Relaxed structures from a DFT study of the reaction F* + H* → HF (ligand's removal by adsorbed hydrogen; following HF → F* + H*) on bare Rh(111)

They can include metastable forms and reference structures, such as a clean host or a free molecule. Learned potentials proposed many of the starting structures, and made any amorphous part.

A slab (FHRh64, net moment 0.7 μB), relaxed in r2SCAN+rVV10 with the first 32 atoms held:
66
Lattice="10.7142 0 0 -5.3571 9.2788 0 0 0 20" pbc="T T F"
Rh 0 1.546 6
Rh 2.679 1.546 6
Rh 5.357 1.546 6
Rh 8.036 1.546 6
Rh -1.339 3.866 6
Rh 1.339 3.866 6
Rh 4.018 3.866 6
Rh 6.696 3.866 6
Rh -2.679 6.186 6
Rh 0 6.186 6
Rh 2.679 6.186 6
Rh 5.357 6.186 6
Rh -4.018 8.506 6
Rh -1.339 8.506 6
Rh 1.339 8.506 6
Rh 4.018 8.506 6
Rh 1.339 0.773 8.187
Rh 4.018 0.773 8.187
Rh 6.696 0.773 8.187
Rh 9.375 0.773 8.187
Rh 0 3.093 8.187
Rh 2.679 3.093 8.187
Rh 5.357 3.093 8.187
Rh 8.036 3.093 8.187
Rh -1.339 5.413 8.187
Rh 1.339 5.413 8.187
Rh 4.018 5.413 8.187
Rh 6.696 5.413 8.187
Rh -2.679 7.732 8.187
Rh 0 7.732 8.187
Rh 2.679 7.732 8.187
Rh 5.357 7.732 8.187
Rh -0.001 0 10.34
Rh 2.678 -0.001 10.329
Rh 5.358 0.001 10.33
Rh 8.035 0 10.339
Rh 4.019 2.32 10.33
Rh 9.373 2.321 10.339
Rh -0.003 4.638 10.334
Rh 2.68 4.641 10.338
Rh 5.358 4.639 10.339
Rh 8.036 4.637 10.339
Rh -4.018 6.959 10.34
Rh 1.341 6.96 10.338
Rh 4.018 6.959 10.338
Rh 1.358 2.308 10.374
Rh 6.677 2.309 10.381
Rh -1.34 6.982 10.374
Rh 0 1.542 12.501
Rh 8.047 1.519 12.522
Rh 2.65 1.562 12.51
Rh 5.371 1.554 12.51
Rh -1.314 3.881 12.52
Rh 1.335 3.875 12.496
Rh 4.016 3.893 12.492
Rh 6.679 3.889 12.522
Rh -2.683 6.189 12.501
Rh 0.005 6.178 12.496
Rh 2.678 6.186 12.498
Rh 5.357 6.188 12.499
Rh -4.04 8.493 12.493
Rh -1.34 8.473 12.51
Rh 1.361 8.49 12.492
Rh 4.019 8.504 12.498
H 8.04 3.094 13.483
F 4.018 0.772 14.086

A slab (FHRh64, net moment 0.7 μB), relaxed in r2SCAN+rVV10 with the first 32 atoms held:
66
Lattice="10.7142 0 0 -5.3571 9.2788 0 0 0 20" pbc="T T F"
Rh 0 1.546 6
Rh 2.679 1.546 6
Rh 5.357 1.546 6
Rh 8.036 1.546 6
Rh -1.339 3.866 6
Rh 1.339 3.866 6
Rh 4.018 3.866 6
Rh 6.696 3.866 6
Rh -2.679 6.186 6
Rh 0 6.186 6
Rh 2.679 6.186 6
Rh 5.357 6.186 6
Rh -4.018 8.506 6
Rh -1.339 8.506 6
Rh 1.339 8.506 6
Rh 4.018 8.506 6
Rh 1.339 0.773 8.187
Rh 4.018 0.773 8.187
Rh 6.696 0.773 8.187
Rh 9.375 0.773 8.187
Rh 0 3.093 8.187
Rh 2.679 3.093 8.187
Rh 5.357 3.093 8.187
Rh 8.036 3.093 8.187
Rh -1.339 5.413 8.187
Rh 1.339 5.413 8.187
Rh 4.018 5.413 8.187
Rh 6.696 5.413 8.187
Rh -2.679 7.732 8.187
Rh 0 7.732 8.187
Rh 2.679 7.732 8.187
Rh 5.357 7.732 8.187
Rh 2.679 0 10.346
Rh 8.033 -0.001 10.329
Rh 1.337 2.32 10.331
Rh 6.693 2.319 10.332
Rh -0.002 4.639 10.333
Rh 2.678 4.639 10.334
Rh 5.356 4.638 10.34
Rh 8.033 4.64 10.339
Rh -4.018 6.961 10.34
Rh -1.341 6.961 10.337
Rh 4.019 6.96 10.338
Rh -5.357 9.278 10.34
Rh -0.002 9.278 10.338
Rh 4.036 2.306 10.377
Rh 9.35 2.308 10.375
Rh 1.337 6.984 10.375
Rh 0.007 1.55 12.495
Rh 2.638 1.564 12.523
Rh 5.352 1.582 12.536
Rh 8.068 1.559 12.508
Rh -1.334 3.875 12.497
Rh 1.338 3.869 12.492
Rh 4.008 3.89 12.502
Rh 6.695 3.894 12.493
Rh -2.679 6.184 12.499
Rh -0.004 6.177 12.497
Rh 2.682 6.174 12.497
Rh 5.356 6.185 12.499
Rh -4.03 8.499 12.504
Rh -1.363 8.467 12.518
Rh 1.355 8.469 12.517
Rh 4.042 8.489 12.491
H 3.958 0.771 13.468
F 6.84 0.741 14.097

A slab (FHRh64, net moment 0.7 μB), relaxed in r2SCAN+rVV10 with the first 32 atoms held:
66
Lattice="10.7142 0 0 -5.3571 9.2788 0 0 0 20" pbc="T T F"
Rh 0 1.546 6
Rh 2.679 1.546 6
Rh 5.357 1.546 6
Rh 8.036 1.546 6
Rh -1.339 3.866 6
Rh 1.339 3.866 6
Rh 4.018 3.866 6
Rh 6.696 3.866 6
Rh -2.679 6.186 6
Rh 0 6.186 6
Rh 2.679 6.186 6
Rh 5.357 6.186 6
Rh -4.018 8.506 6
Rh -1.339 8.506 6
Rh 1.339 8.506 6
Rh 4.018 8.506 6
Rh 1.339 0.773 8.187
Rh 4.018 0.773 8.187
Rh 6.696 0.773 8.187
Rh 9.375 0.773 8.187
Rh 0 3.093 8.187
Rh 2.679 3.093 8.187
Rh 5.357 3.093 8.187
Rh 8.036 3.093 8.187
Rh -1.339 5.413 8.187
Rh 1.339 5.413 8.187
Rh 4.018 5.413 8.187
Rh 6.696 5.413 8.187
Rh -2.679 7.732 8.187
Rh 0 7.732 8.187
Rh 2.679 7.732 8.187
Rh 5.357 7.732 8.187
Rh 0 -0.001 10.338
Rh 2.678 0 10.328
Rh 5.358 0.001 10.331
Rh 8.035 0 10.339
Rh -1.339 2.321 10.333
Rh 4.019 2.32 10.331
Rh -2.678 4.639 10.333
Rh -0.001 4.639 10.334
Rh 2.683 4.639 10.338
Rh 5.357 4.639 10.339
Rh -4.019 6.96 10.339
Rh 1.341 6.963 10.338
Rh 4.018 6.959 10.34
Rh 1.362 2.308 10.375
Rh 6.677 2.309 10.378
Rh -1.338 6.984 10.375
Rh -0.01 1.55 12.497
Rh 8.072 1.538 12.53
Rh 2.65 1.559 12.51
Rh 5.368 1.553 12.54
Rh -1.326 3.874 12.491
Rh 1.335 3.875 12.497
Rh 4.009 3.899 12.49
Rh 6.707 3.902 12.531
Rh -2.681 6.177 12.497
Rh 0.006 6.177 12.497
Rh 2.679 6.186 12.498
Rh 5.359 6.186 12.499
Rh -4.043 8.491 12.491
Rh -1.343 8.475 12.51
Rh 1.363 8.482 12.491
Rh 4.018 8.508 12.499
H 6.725 2.336 13.494
F 3.935 0.725 14.098

A slab (FHRh64, net moment 0.8 μB), relaxed in r2SCAN+rVV10 with the first 32 atoms held:
66
Lattice="10.7142 0 0 -5.3571 9.2788 0 0 0 20" pbc="T T F"
Rh 0 1.546 6
Rh 2.679 1.546 6
Rh 5.357 1.546 6
Rh 8.036 1.546 6
Rh -1.339 3.866 6
Rh 1.339 3.866 6
Rh 4.018 3.866 6
Rh 6.696 3.866 6
Rh -2.679 6.186 6
Rh 0 6.186 6
Rh 2.679 6.186 6
Rh 5.357 6.186 6
Rh -4.018 8.506 6
Rh -1.339 8.506 6
Rh 1.339 8.506 6
Rh 4.018 8.506 6
Rh 1.339 0.773 8.187
Rh 4.018 0.773 8.187
Rh 6.696 0.773 8.187
Rh 9.375 0.773 8.187
Rh 0 3.093 8.187
Rh 2.679 3.093 8.187
Rh 5.357 3.093 8.187
Rh 8.036 3.093 8.187
Rh -1.339 5.413 8.187
Rh 1.339 5.413 8.187
Rh 4.018 5.413 8.187
Rh 6.696 5.413 8.187
Rh -2.679 7.732 8.187
Rh 0 7.732 8.187
Rh 2.679 7.732 8.187
Rh 5.357 7.732 8.187
Rh 0 0 10.332
Rh 2.679 0.001 10.334
Rh 5.358 0.003 10.339
Rh 8.033 0.002 10.34
Rh 4.021 2.321 10.346
Rh 6.694 2.321 10.346
Rh 9.372 2.32 10.34
Rh -0.001 4.639 10.329
Rh 2.682 4.638 10.33
Rh 5.357 4.636 10.346
Rh 8.034 4.637 10.339
Rh 1.339 6.96 10.329
Rh 6.695 6.958 10.334
Rh 1.341 2.343 10.373
Rh -1.318 6.947 10.373
Rh 3.998 6.946 10.374
Rh -0.003 1.534 12.497
Rh 2.67 1.528 12.501
Rh 5.356 1.517 12.527
Rh 8.048 1.539 12.503
Rh 1.337 3.833 12.508
Rh -1.359 3.852 12.491
Rh 4.014 3.868 12.516
Rh 6.722 3.882 12.526
Rh -2.69 6.191 12.496
Rh -0.029 6.202 12.509
Rh 2.706 6.205 12.508
Rh 5.369 6.203 12.502
Rh -4.018 8.506 12.494
Rh -1.349 8.513 12.496
Rh 1.342 8.53 12.491
Rh 4.027 8.514 12.497
H 5.364 3.086 13.49
F 1.333 5.418 14.079

A slab (FHRh64, net moment 0.8 μB), relaxed in r2SCAN+rVV10 with the first 32 atoms held:
66
Lattice="10.7142 0 0 -5.3571 9.2788 0 0 0 22.5" pbc="T T F"
Rh 0 1.546 6
Rh 2.679 1.546 6
Rh 5.357 1.546 6
Rh 8.036 1.546 6
Rh -1.339 3.866 6
Rh 1.339 3.866 6
Rh 4.018 3.866 6
Rh 6.696 3.866 6
Rh -2.679 6.186 6
Rh 0 6.186 6
Rh 2.679 6.186 6
Rh 5.357 6.186 6
Rh -4.018 8.506 6
Rh -1.339 8.506 6
Rh 1.339 8.506 6
Rh 4.018 8.506 6
Rh 1.339 0.773 8.187
Rh 4.018 0.773 8.187
Rh 6.696 0.773 8.187
Rh 9.375 0.773 8.187
Rh 0 3.093 8.187
Rh 2.679 3.093 8.187
Rh 5.357 3.093 8.187
Rh 8.036 3.093 8.187
Rh -1.339 5.413 8.187
Rh 1.339 5.413 8.187
Rh 4.018 5.413 8.187
Rh 6.696 5.413 8.187
Rh -2.679 7.732 8.187
Rh 0 7.732 8.187
Rh 2.679 7.732 8.187
Rh 5.357 7.732 8.187
Rh 0 0.001 10.332
Rh 2.679 0.001 10.334
Rh 5.358 0.003 10.339
Rh 8.033 0.002 10.34
Rh 4.021 2.321 10.346
Rh 6.694 2.321 10.346
Rh 9.372 2.32 10.34
Rh -0.001 4.639 10.329
Rh 2.682 4.638 10.331
Rh 5.357 4.636 10.346
Rh 8.034 4.637 10.339
Rh 1.339 6.96 10.329
Rh 6.695 6.958 10.334
Rh 1.341 2.343 10.373
Rh -1.318 6.946 10.373
Rh 3.999 6.946 10.374
Rh -0.003 1.534 12.497
Rh 2.67 1.528 12.501
Rh 5.356 1.517 12.527
Rh 8.048 1.539 12.503
Rh 1.337 3.833 12.508
Rh -1.359 3.851 12.491
Rh 4.014 3.868 12.516
Rh 6.722 3.882 12.526
Rh -2.69 6.191 12.496
Rh -0.029 6.202 12.509
Rh 2.706 6.205 12.508
Rh 5.369 6.203 12.502
Rh -4.018 8.506 12.494
Rh -1.349 8.513 12.496
Rh 1.342 8.53 12.491
Rh 4.027 8.515 12.497
H 5.365 3.087 13.49
F 1.332 5.417 14.079
